Relaxed surfaces of Lu2YSeO4H (R-3m)

Miller indices refer to the conventional cell with roughly a = 3.7 Å, c = 63.4 Å. A slab's termination, or an adsorbate's site, needn't be the most stable one. Unless it was free, the lattice is the bulk crystal's, which may come from another functional.

A (0001) slab (2 H, 4 Lu, 8 O, 2 Se and 2 Y atoms), relaxed in r2SCAN+rVV10:
18
Lattice="3.7207 0 0 -1.8604 3.2222 0 0 0 36.1139" pbc="T T F"
H 0 0 7.72
O 0 0 8.68
Y 0 2.148 9.95
O 1.86 1.074 10.555
O 0 2.148 12.227
Lu 1.86 1.074 12.783
Se 0 0 14.724
Lu 0 2.148 16.664
O 1.86 1.074 17.218
O 0 2.148 18.896
Lu 1.86 1.074 19.45
Se 0 0 21.39
Lu 0 2.148 23.331
O 1.86 1.074 23.887
O 0 2.148 25.559
Y 1.86 1.074 26.164
O 0 0 27.434
H 0 0 28.394

A (0001) slab (4 H, 8 Lu, 16 O, 4 Se and 4 Y atoms), relaxed in r2SCAN+rVV10 with the first 20 atoms held:
36
Lattice="3.7207 0 0 -1.8604 3.2222 0 0 0 57.3884" pbc="T T F"
O 1.86 1.074 17.211
O 0 2.148 18.903
Lu 1.86 1.074 19.463
Se 0 0 21.412
Lu 0 2.148 23.36
O 1.86 1.074 23.923
O 0 2.148 25.603
Y 1.86 1.074 26.208
O 0 0 27.489
H 0 0 28.464
H 0 2.148 28.924
O 0 2.148 29.899
Y 1.86 1.074 31.181
O 0 0 31.785
O 1.86 1.074 33.466
Lu 0 0 34.028
Se 0 2.148 35.977
Lu 1.86 1.074 37.925
O 0 0 38.486
O 1.86 1.074 40.177
H 0 0 7.717
O 0 0 8.676
Y 0 2.148 9.946
O 1.86 1.074 10.551
O 0 2.148 12.223
Lu 1.86 1.074 12.779
Se 0 0 14.72
Lu 0 2.148 16.662
Lu 0 0 40.726
Se 0 2.148 42.668
Lu 1.86 1.074 44.609
O 0 0 45.165
O 1.86 1.074 46.837
Y 0 0 47.442
O 0 2.148 48.712
H 0 2.148 49.671
